Relaxed structures: F-43m CuI(110) on Ia-3 Y2O3(110)

6 cells of CuI(110) on 2 of Y2O3(110), with [1-1-1] along [001]; the film is strained by +2.1% and +2.1% in the plane and −1.7% along its normal. The learned potential PET-MAD placed the film on the substrate, for up to three pairs of terminations. DFT then relaxed up to 6 Å on each side of the interface, with the rest of the substrate held and the rest of the film rigid, and the same atoms of each slab alone.

The interface (54 Cu, 54 I, 120 O and 80 Y atoms), relaxed in r2SCAN+rVV10:
308
Lattice="6.1113 8.6428 0 -12.2227 8.6428 0 0 0 50.4" pbc="T T F"
O 0.858 4.26 7.09
O -2.197 12.902 7.09
O -8.394 10.981 7.153
O 0.773 10.981 7.153
O -2.515 5.924 7.309
Y -7.908 8.86 7.279
Y 1.259 8.86 7.279
O -5.571 14.566 7.309
O -6.718 6.985 7.351
O 2.449 6.985 7.351
Y 1.542 2.227 7.458
Y -4.557 6.529 7.485
Y 4.61 6.529 7.485
Y -1.514 10.87 7.458
Y -1.24 4.171 7.632
Y -4.295 12.814 7.632
O -0.659 1.963 7.661
O -9.955 8.663 7.697
O -0.788 8.663 7.697
O -3.715 10.606 7.661
Y -7.443 5.346 8.8
Y 1.724 5.346 8.8
O -3.915 7.834 9.034
O 5.252 7.834 9.034
O -5.128 5.229 9.076
Y -1.715 7.266 9.109
O -6.97 9.462 9.098
O 2.197 9.462 9.098
O -8.183 13.872 9.076
Y -4.771 15.909 9.109
Y -7.813 11.641 9.189
Y 1.353 11.641 9.189
O -2.564 3.384 9.331
O -0.466 5.402 9.333
O -5.62 12.027 9.331
O -3.521 14.044 9.333
Y -1.69 1.26 9.437
O 2.087 3.109 9.376
Y -4.746 9.903 9.437
O -0.969 11.751 9.376
O -9.899 8.544 10.746
O -0.732 8.544 10.746
O -7.11 6.441 10.821
O 2.057 6.441 10.821
Y -4.788 6.633 10.867
Y 4.379 6.633 10.867
O -0.462 2.312 11.013
O -3.517 10.955 11.013
Y -1.515 4.332 11.085
O -2.58 6.342 11.147
Y -7.643 8.645 11.099
Y 1.524 8.645 11.099
Y -4.57 12.975 11.085
O -5.636 14.985 11.147
Y -10.487 10.668 11.316
Y -1.32 10.668 11.316
O -8.169 10.855 11.317
O 0.998 10.855 11.317
O -5.371 8.72 11.409
O 3.796 8.72 11.409
Y -10.496 7.422 12.706
Y -1.329 7.422 12.706
O -2.583 3.242 12.785
O -5.117 5.587 12.794
O -5.638 11.884 12.785
O -8.173 14.229 12.794
Y -1.329 1.361 12.949
O -0.473 5.26 12.867
Y -7.441 5.683 12.949
Y 1.726 5.683 12.949
Y -4.385 10.004 12.949
O -3.529 13.903 12.867
O 2.061 3.468 13.032
O -0.994 12.111 13.032
O -8.306 7.841 13.105
O 0.861 7.841 13.105
O -11.361 9.449 13.113
O -2.194 9.449 13.113
Y -4.782 3.381 13.192
Y -7.838 12.024 13.192
O -5.25 8.638 14.501
O 3.917 8.638 14.501
Y -1.726 4.462 14.577
O -2.329 6.713 14.582
Y -4.782 13.105 14.577
O -5.385 15.356 14.582
O -8.44 10.482 14.739
O 0.727 10.482 14.739
Y 1.528 2.161 14.82
Y -4.583 6.482 14.82
Y 4.583 6.482 14.82
Y -1.528 10.803 14.82
O -0.727 2.482 14.902
O -3.782 11.125 14.902
O -3.917 4.326 15.14
O -6.838 6.251 15.058
O 2.329 6.251 15.058
Y -7.441 8.502 15.064
Y 1.726 8.502 15.064
O -6.973 12.969 15.14
Y -1.329 0.94 16.448
Y -4.385 9.583 16.448
O 2.194 3.515 16.528
O -0.862 5.123 16.536
O -0.862 12.158 16.528
O -3.917 13.766 16.536
O -11.228 9.496 16.609
O -2.061 9.496 16.609
Y -1.726 7.282 16.692
Y -7.838 11.603 16.692
Y 1.329 11.603 16.692
Y -4.782 15.924 16.692
O -4.05 7.377 16.847
O 5.117 7.377 16.847
O -8.694 7.704 16.774
O 0.473 7.704 16.774
Y -7.838 5.542 16.935
Y 1.329 5.542 16.935
O -6.584 9.722 16.855
O 2.583 9.722 16.855
O -3.782 4.231 18.244
O -6.838 12.874 18.244
O -0.994 2.119 18.325
Y 1.329 2.301 18.32
O -4.05 10.761 18.325
Y -1.726 10.944 18.32
O -6.584 6.624 18.481
O 2.583 6.624 18.481
Y -1.528 4.321 18.563
Y -7.639 8.643 18.563
Y 1.528 8.643 18.563
O -8.694 10.661 18.644
O 0.473 10.661 18.644
Y -4.583 12.964 18.563
Y -4.385 6.342 18.806
O -2.061 6.524 18.801
Y -7.441 14.984 18.806
O -5.117 15.167 18.801
O 0.727 4.412 18.882
O -2.329 13.055 18.882
Y -4.393 3.114 20.184
O 0.456 7.553 20.244
Y -7.423 11.762 20.196
O -8.701 7.553 20.264
O -6.566 9.572 20.339
O 2.586 9.593 20.314
O -11.24 9.907 20.275
O -2.045 9.89 20.298
Y -1.335 1.375 20.44
Y -7.429 5.671 20.425
Y 1.74 5.68 20.425
Y -4.389 10.009 20.436
O -4.024 7.786 20.495
O 5.121 7.817 20.486
O -2.187 3.555 20.648
O -5.251 5.133 20.56
Y -10.903 7.715 20.639
O -5.222 12.186 20.613
O -8.307 13.79 20.573
Y -1.737 7.69 20.655
O 0.835 4.347 22.039
Y 1.348 8.761 22.014
O -8.442 10.989 22
O 0.666 11.006 22.016
O -2.103 12.896 22.02
Y -7.819 8.764 22.062
O -5.389 14.844 22.231
O -2.276 6.167 22.28
Y -4.609 6.483 22.346
Y -10.673 10.804 22.324
Y -1.548 10.759 22.327
Y 4.556 6.547 22.359
O -6.834 6.786 22.363
O 2.299 6.795 22.363
O -0.74 1.964 22.579
Y -1.327 4.181 22.631
O -3.786 10.568 22.551
Y -4.376 12.843 22.646
O -0.846 8.62 22.709
O -10.024 8.652 22.655
O 2.437 9.564 23.681
O -8.209 13.68 23.749
O -5.15 4.979 23.799
Y -1.266 13.841 23.849
Y 1.835 5.154 23.864
O -3.86 7.928 23.863
O -6.911 9.474 23.933
O 5.362 7.918 24.016
Y 1.352 11.549 24.044
Y -4.772 15.912 24.022
Y -1.804 7.313 24.073
Y -7.821 11.599 24.069
O -3.362 14.3 24.126
O 2.138 3.025 24.208
O -5.595 11.921 24.188
Y -4.881 9.837 24.296
Y 4.382 9.808 24.331
O -2.551 3.407 24.355
O -0.963 11.595 24.414
O -0.347 5.648 24.492
Cu -2.502 3.933 26.175
Cu -0.295 5.316 26.329
Cu -1.012 11.39 26.259
I -6.768 7.171 26.643
I -0.203 2.578 26.767
I -2.554 8.903 26.821
I 1.46 9.964 26.83
I -4.852 14.247 26.896
I -8.817 12.855 26.959
Cu -9.047 6.943 27.944
Cu -4.776 8.185 28.099
Cu -7.078 14.216 28.13
I -3.429 4.784 28.438
Cu -5.804 5.827 28.605
I 0.304 6.308 28.633
Cu -2.354 7.103 28.687
I -5.461 10.741 28.721
I -1.296 12.212 28.652
I 4.454 7.927 28.822
Cu 1.861 8.372 28.798
I -9.586 9.311 28.821
Cu -3.631 13.13 28.826
Cu 0.092 1.205 28.91
Cu -7.9 11.481 28.894
Cu -5.015 9.095 30.631
Cu -3.034 3.394 30.707
Cu 0.982 4.859 30.701
Cu -9.078 7.631 30.674
Cu -0.957 10.63 30.726
Cu -7.132 14.891 30.675
I -6.532 6.989 30.835
I -0.513 2.736 30.89
I -2.487 8.493 30.873
I 1.537 9.92 30.87
I -8.702 12.83 30.946
I -4.58 14.248 30.93
Cu 0.064 1.166 32.887
I -3.516 4.809 32.888
Cu -6.047 5.487 32.887
I 0.559 6.25 32.888
Cu -1.973 6.928 32.887
I 4.633 7.69 32.888
Cu 2.101 8.368 32.887
I -9.627 9.131 32.888
I -5.553 10.571 32.888
Cu -8.085 11.249 32.887
I -1.479 12.012 32.888
Cu -4.01 12.69 32.887
I -0.46 2.649 34.968
Cu -2.992 3.326 34.968
Cu 1.083 4.767 34.968
I -6.571 6.97 34.968
Cu -9.103 7.648 34.968
I -2.497 8.411 34.968
Cu -5.029 9.088 34.968
I 1.577 9.851 34.968
Cu -0.955 10.529 34.968
I -8.608 12.732 34.968
I -4.534 14.172 34.968
Cu -7.066 14.85 34.968
Cu 0.064 1.166 37.048
I -3.516 4.809 37.049
Cu -6.047 5.487 37.048
I 0.559 6.25 37.049
Cu -1.973 6.928 37.048
I 4.633 7.69 37.049
Cu 2.101 8.368 37.048
I -9.627 9.131 37.049
I -5.553 10.571 37.049
Cu -8.085 11.249 37.048
I -1.479 12.012 37.049
Cu -4.01 12.69 37.048
I -0.495 2.721 39.057
I -6.606 7.043 39.057
I -2.532 8.483 39.057
I 1.542 9.924 39.057
I -8.643 12.804 39.057
I -4.569 14.245 39.057
Cu -3.014 3.368 39.266
Cu 1.06 4.808 39.266
Cu -9.125 7.689 39.266
Cu -5.051 9.13 39.266
Cu -0.977 10.57 39.266
Cu -7.088 14.892 39.266
I -3.598 4.986 41.175
I 0.476 6.427 41.175
I 4.55 7.867 41.175
I -9.709 9.307 41.175
I -5.635 10.748 41.175
I -1.561 12.188 41.175
Cu -0.041 1.404 41.252
Cu -6.152 5.726 41.252
Cu -2.078 7.166 41.252
Cu 1.996 8.607 41.252
Cu -8.19 11.488 41.252
Cu -4.115 12.928 41.252
Cu -2.808 2.753 42.173
Cu 1.266 4.194 42.173
Cu -8.919 7.075 42.173
Cu -4.845 8.515 42.173
Cu -0.771 9.956 42.173
Cu -6.882 14.277 42.173
I -0.527 2.783 43.336
I -6.638 7.105 43.336
I -2.564 8.545 43.336
I 1.51 9.986 43.336
I -8.675 12.867 43.336
I -4.601 14.307 43.336

The strained slab of F-43m CuI(110) alone (54 Cu and 54 I atoms), relaxed in r2SCAN+rVV10:
108
Lattice="6.1113 8.6428 0 -12.2227 8.6428 0 0 0 30.24" pbc="T T F"
I -0.759 2.779 6.789
I -6.867 7.094 6.789
I -2.788 8.546 6.783
I 1.282 9.983 6.782
I -8.904 12.86 6.785
I -4.838 14.304 6.786
Cu -3.058 2.703 8.023
Cu 1.017 4.149 8.009
Cu -9.177 7.027 8.01
Cu -5.091 8.468 8.004
Cu -1.017 9.906 8.017
Cu -7.138 14.23 8.022
Cu 0.295 1.655 8.801
Cu -5.816 5.972 8.803
Cu -1.745 7.417 8.797
Cu 2.323 8.851 8.799
Cu -7.857 11.734 8.8
Cu -3.786 13.163 8.793
I -3.409 5.111 8.892
I 0.662 6.553 8.895
I 4.734 7.992 8.896
I -9.522 9.431 8.896
I -5.448 10.872 8.898
I -1.375 12.313 8.896
Cu -3.033 3.387 10.744
Cu 1.041 4.827 10.746
Cu -9.146 7.706 10.748
Cu -0.997 10.587 10.745
Cu -7.105 14.909 10.745
Cu -5.071 9.147 10.75
I -0.49 2.759 11.021
I -6.602 7.079 11.021
I -2.528 8.52 11.021
I 1.546 9.962 11.022
I -8.639 12.843 11.021
I -4.563 14.28 11.018
Cu 0.068 1.179 13.009
I -3.511 4.822 13.01
Cu -6.043 5.5 13.009
I 0.563 6.263 13.01
Cu -1.969 6.94 13.009
I 4.637 7.703 13.01
Cu 2.105 8.381 13.009
I -9.623 9.143 13.01
I -5.548 10.584 13.01
Cu -8.08 11.262 13.009
I -1.474 12.024 13.01
Cu -4.006 12.702 13.009
I -0.456 2.661 15.09
Cu -2.987 3.339 15.09
Cu 1.087 4.78 15.09
I -6.567 6.983 15.09
Cu -9.099 7.66 15.09
I -2.493 8.423 15.09
Cu -5.024 9.101 15.09
I 1.581 9.864 15.09
Cu -0.95 10.541 15.09
I -8.604 12.745 15.09
I -4.53 14.185 15.09
Cu -7.062 14.863 15.09
Cu 0.068 1.179 17.171
I -3.511 4.822 17.171
Cu -6.043 5.5 17.171
I 0.563 6.263 17.171
Cu -1.969 6.94 17.171
I 4.637 7.703 17.171
Cu 2.105 8.381 17.171
I -9.623 9.143 17.171
I -5.548 10.584 17.171
Cu -8.08 11.262 17.171
I -1.474 12.024 17.171
Cu -4.006 12.702 17.171
I -0.491 2.734 19.18
I -6.602 7.055 19.18
I -2.528 8.496 19.18
I 1.547 9.936 19.18
I -8.639 12.817 19.18
I -4.565 14.258 19.18
Cu -3.009 3.381 19.388
Cu 1.065 4.821 19.388
Cu -9.121 7.702 19.388
Cu -5.046 9.142 19.388
Cu -0.972 10.583 19.388
Cu -7.084 14.904 19.388
I -3.594 4.999 21.297
I 0.48 6.439 21.297
I 4.555 7.88 21.297
I -9.705 9.32 21.297
I -5.631 10.761 21.297
I -1.557 12.201 21.297
Cu -0.037 1.417 21.374
Cu -6.148 5.738 21.374
Cu -2.074 7.179 21.374
Cu 2.001 8.619 21.374
Cu -8.185 11.5 21.374
Cu -4.111 12.941 21.374
Cu -2.803 2.766 22.296
Cu 1.271 4.206 22.296
Cu -8.915 7.087 22.296
Cu -4.841 8.528 22.296
Cu -0.766 9.968 22.296
Cu -6.878 14.29 22.296
I -0.522 2.796 23.458
I -6.634 7.117 23.458
I -2.559 8.558 23.458
I 1.515 9.998 23.458
I -8.671 12.879 23.458
I -4.597 14.32 23.458

The interface (54 Cu, 54 I, 120 O and 80 Y atoms), relaxed in r2SCAN+rVV10:
308
Lattice="6.1113 8.6428 0 -12.2227 8.6428 0 0 0 50.4" pbc="T T F"
O -7.068 9.467 7.143
O 2.099 9.467 7.143
O -5.24 5.138 7.23
Y 1.737 5.123 7.19
O -3.744 8.007 7.156
O 5.423 8.007 7.156
O -8.296 13.781 7.23
Y -1.319 13.765 7.19
O -0.431 5.522 7.352
Y -1.753 7.263 7.404
Y -7.842 11.571 7.39
Y 1.325 11.571 7.39
O -3.487 14.165 7.352
Y -4.809 15.906 7.404
O 2.05 3.072 7.476
O -2.675 3.271 7.538
O -1.006 11.714 7.476
O -5.731 11.913 7.538
Y -4.915 9.826 7.564
Y 4.252 9.826 7.564
Y -4.772 6.605 8.768
Y 4.395 6.605 8.768
O -9.924 8.548 8.768
O -0.757 8.548 8.768
O -7.128 6.404 8.899
O 2.039 6.404 8.899
Y -1.496 4.283 9.019
Y -4.552 12.926 9.019
O -0.489 2.272 9.053
Y -7.665 8.625 9.086
Y 1.502 8.625 9.086
O -3.545 10.914 9.053
O -2.563 6.33 9.175
O -5.618 14.972 9.175
O -5.429 8.737 9.422
O 3.738 8.737 9.422
Y -10.536 10.656 9.371
Y -1.369 10.656 9.371
O -8.204 10.816 9.414
O 0.963 10.816 9.414
O -2.573 3.25 10.832
O -5.1 5.609 10.812
Y -1.328 7.403 10.785
O -5.628 11.893 10.832
O -8.156 14.252 10.812
Y -4.384 16.046 10.785
O -0.473 5.261 10.916
O -3.529 13.904 10.916
Y -1.347 1.367 10.996
Y -7.439 5.679 11.015
Y 1.728 5.679 11.015
Y -4.403 10.01 10.996
O 2.052 3.471 11.082
O -1.004 12.114 11.082
Y -4.769 3.394 11.236
O -8.332 7.836 11.157
O 0.835 7.836 11.157
O -11.372 9.431 11.171
O -2.205 9.431 11.171
Y -7.825 12.037 11.236
O -5.25 8.638 12.545
O 3.917 8.638 12.545
Y -1.726 4.462 12.621
O -2.329 6.713 12.627
Y -4.782 13.105 12.621
O -5.385 15.356 12.627
O -8.44 10.482 12.783
O 0.727 10.482 12.783
Y 1.528 2.161 12.864
O -0.727 2.482 12.946
Y -4.583 6.482 12.864
Y 4.583 6.482 12.864
Y -1.528 10.803 12.864
O -3.782 11.125 12.946
O -6.838 6.251 13.102
O 2.329 6.251 13.102
Y -7.441 8.502 13.108
Y 1.726 8.502 13.108
O -3.917 4.326 13.184
O -6.973 12.969 13.184
Y -1.329 0.94 14.492
Y -4.385 9.583 14.492
O 2.194 3.515 14.572
O -0.862 5.123 14.58
O -0.862 12.158 14.572
O -3.917 13.766 14.58
Y -1.726 7.282 14.736
O -11.228 9.496 14.653
O -2.061 9.496 14.653
Y -7.838 11.603 14.736
Y 1.329 11.603 14.736
Y -4.782 15.924 14.736
O -8.694 7.704 14.818
O 0.473 7.704 14.818
O -4.05 7.377 14.891
O 5.117 7.377 14.891
O -6.584 9.722 14.9
O 2.583 9.722 14.9
Y -7.838 5.542 14.979
Y 1.329 5.542 14.979
O -3.782 4.231 16.288
O -6.838 12.874 16.288
O -0.994 2.119 16.369
Y 1.329 2.301 16.364
O -4.05 10.761 16.369
Y -1.726 10.944 16.364
O -6.584 6.624 16.526
O 2.583 6.624 16.526
Y -1.528 4.321 16.607
Y -7.639 8.643 16.607
Y 1.528 8.643 16.607
Y -4.583 12.964 16.607
O -8.694 10.661 16.688
O 0.473 10.661 16.688
O -2.061 6.524 16.845
O -5.117 15.167 16.845
O 0.727 4.412 16.926
Y -4.385 6.342 16.85
O -2.329 13.055 16.926
Y -7.441 14.984 16.85
Y -4.385 3.101 18.235
Y -7.441 11.743 18.235
O -8.694 7.563 18.314
O 0.473 7.563 18.314
O -11.228 9.908 18.323
O -2.061 9.908 18.323
O -6.584 9.582 18.396
O 2.583 9.582 18.396
Y -1.329 1.361 18.478
Y -7.441 5.683 18.478
Y 1.726 5.683 18.478
Y -4.385 10.004 18.478
O -2.194 3.52 18.634
O -5.25 5.128 18.642
O -4.05 7.79 18.561
O 5.117 7.79 18.561
O -5.25 12.163 18.634
O -8.306 13.77 18.642
Y -10.893 7.703 18.721
Y -1.726 7.703 18.721
O 0.843 4.325 20.046
O -2.212 12.971 20.017
Y -7.844 8.795 20.104
Y 1.32 8.783 20.098
O 0.727 11.025 20.097
O -8.437 11.067 20.128
O -2.316 6.158 20.287
Y -10.687 10.799 20.337
Y -1.529 10.805 20.326
O -5.379 14.803 20.28
Y -7.634 15.112 20.334
Y -4.573 6.499 20.351
O -6.824 6.827 20.421
O 2.33 6.809 20.408
O -0.726 1.933 20.587
Y -1.322 4.18 20.58
O -3.784 10.569 20.589
Y -4.374 12.82 20.574
O -0.878 8.623 20.666
O -10.036 8.657 20.652
Y -7.411 5.291 21.978
Y 1.75 5.306 21.998
O 2.213 9.468 22.046
O -5.095 5.213 22.124
O -3.865 7.815 22.137
O 5.208 7.827 22.055
O -7.009 9.5 22.063
O -8.191 13.807 22.105
Y -7.826 11.629 22.24
Y 1.344 11.648 22.219
Y -1.705 7.285 22.272
O -0.971 11.732 22.301
Y -4.802 15.93 22.289
O 2.076 3.04 22.403
O -2.522 3.389 22.373
Y 4.385 9.836 22.448
O -5.615 12.041 22.358
O -3.513 14.042 22.396
O -0.495 5.364 22.454
Y -4.718 9.905 22.589
O -0.721 8.648 23.618
O 2.098 6.612 23.663
O -9.888 8.677 23.673
O -7.066 6.499 23.767
Y -4.843 6.716 23.834
Y 4.357 6.671 23.797
O -0.417 2.241 23.987
Y -1.447 4.282 24.036
Y -7.611 8.606 23.973
Y 1.529 8.692 23.998
O -3.414 11.117 23.974
Y -4.548 13.025 23.972
O -5.759 14.787 23.96
Y -1.258 10.629 24.143
O -5.481 8.738 24.23
Y -10.46 10.616 24.225
O 0.909 10.868 24.189
O -2.708 6.062 24.385
O 3.756 8.706 24.383
O -8.193 10.88 24.419
Cu -1.544 1.496 25.415
Cu -2.522 6.374 26.223
I 0.979 4.295 26.303
Cu -8.027 10.959 26.253
I -3.147 15.05 26.509
I -7.219 13.568 26.7
I -3.268 2.601 26.787
I -1.04 9.162 26.929
I -4.91 7.635 27.062
Cu -6.925 6.201 27.355
Cu 1.402 9.336 27.586
Cu -4.974 13.757 27.96
I -0.081 0.395 28.363
Cu -10.386 7.419 28.64
I -8.214 10.069 28.569
I -4.05 11.448 28.65
Cu 0.645 5.252 28.679
I -1.901 5.872 28.674
I 2.314 7.27 28.716
Cu -5.743 9.451 28.723
Cu -6.963 15.266 28.668
Cu -1.506 10.837 28.812
I -0.019 12.929 28.837
Cu -3.514 3.908 28.995
Cu -4.6 13.12 30.547
Cu 1.559 8.801 30.635
Cu -8.644 11.626 30.63
Cu -0.447 1.584 30.665
I 1.067 3.729 30.734
Cu -6.656 5.96 30.73
Cu -2.581 7.353 30.707
I -9.194 6.609 30.771
I -5.095 8.03 30.845
I -7.113 13.777 30.799
I -2.99 2.246 30.865
I -0.971 9.404 30.893
I 0.003 0.157 32.831
Cu -3.577 3.8 32.83
I -6.108 4.478 32.831
Cu 0.498 5.241 32.83
I -2.034 5.918 32.831
Cu 4.572 6.681 32.83
I 2.04 7.359 32.831
Cu -9.688 8.122 32.83
Cu -5.614 9.562 32.83
I -8.146 10.24 32.831
Cu -1.54 11.003 32.83
I -4.071 11.68 32.831
Cu -0.521 1.64 34.911
I -3.053 2.317 34.911
I 1.022 3.758 34.911
Cu -6.632 5.961 34.911
I -9.164 6.639 34.911
Cu -2.558 7.402 34.911
I -5.09 8.079 34.911
Cu 1.516 8.842 34.911
I -1.016 9.52 34.911
Cu -8.669 11.723 34.911
Cu -4.595 13.163 34.911
I -7.127 13.841 34.911
I 0.003 0.157 36.992
Cu -3.577 3.8 36.991
I -6.108 4.478 36.992
Cu 0.498 5.241 36.991
I -2.034 5.918 36.992
Cu 4.572 6.681 36.991
I 2.04 7.359 36.992
Cu -9.688 8.122 36.991
Cu -5.614 9.562 36.991
I -8.146 10.24 36.992
Cu -1.54 11.003 36.991
I -4.071 11.68 36.992
I -3.018 2.245 39.001
I 1.056 3.685 39.001
I -9.129 6.566 39.001
I -5.055 8.007 39.001
I -0.981 9.447 39.001
I -7.092 13.769 39.001
Cu -0.499 1.598 39.209
Cu -6.61 5.92 39.209
Cu -2.536 7.36 39.209
Cu 1.538 8.8 39.209
Cu -8.648 11.681 39.209
Cu -4.573 13.122 39.209
I -6.026 4.301 41.118
I -1.952 5.742 41.118
I 2.123 7.182 41.118
I -12.137 8.623 41.118
I -8.063 10.063 41.118
I -3.989 11.504 41.118
Cu -3.472 3.562 41.195
Cu 0.602 5.002 41.195
Cu -9.583 7.883 41.195
Cu -5.509 9.324 41.195
Cu -1.435 10.764 41.195
Cu -7.546 15.085 41.195
Cu -0.705 2.213 42.117
Cu -6.816 6.534 42.117
Cu -2.742 7.975 42.117
Cu 1.332 9.415 42.117
Cu -8.853 12.296 42.117
Cu -4.779 13.736 42.117
I -2.986 2.183 43.279
I 1.088 3.623 43.279
I -9.097 6.504 43.279
I -5.023 7.945 43.279
I -0.949 9.385 43.279
I -7.06 13.707 43.279
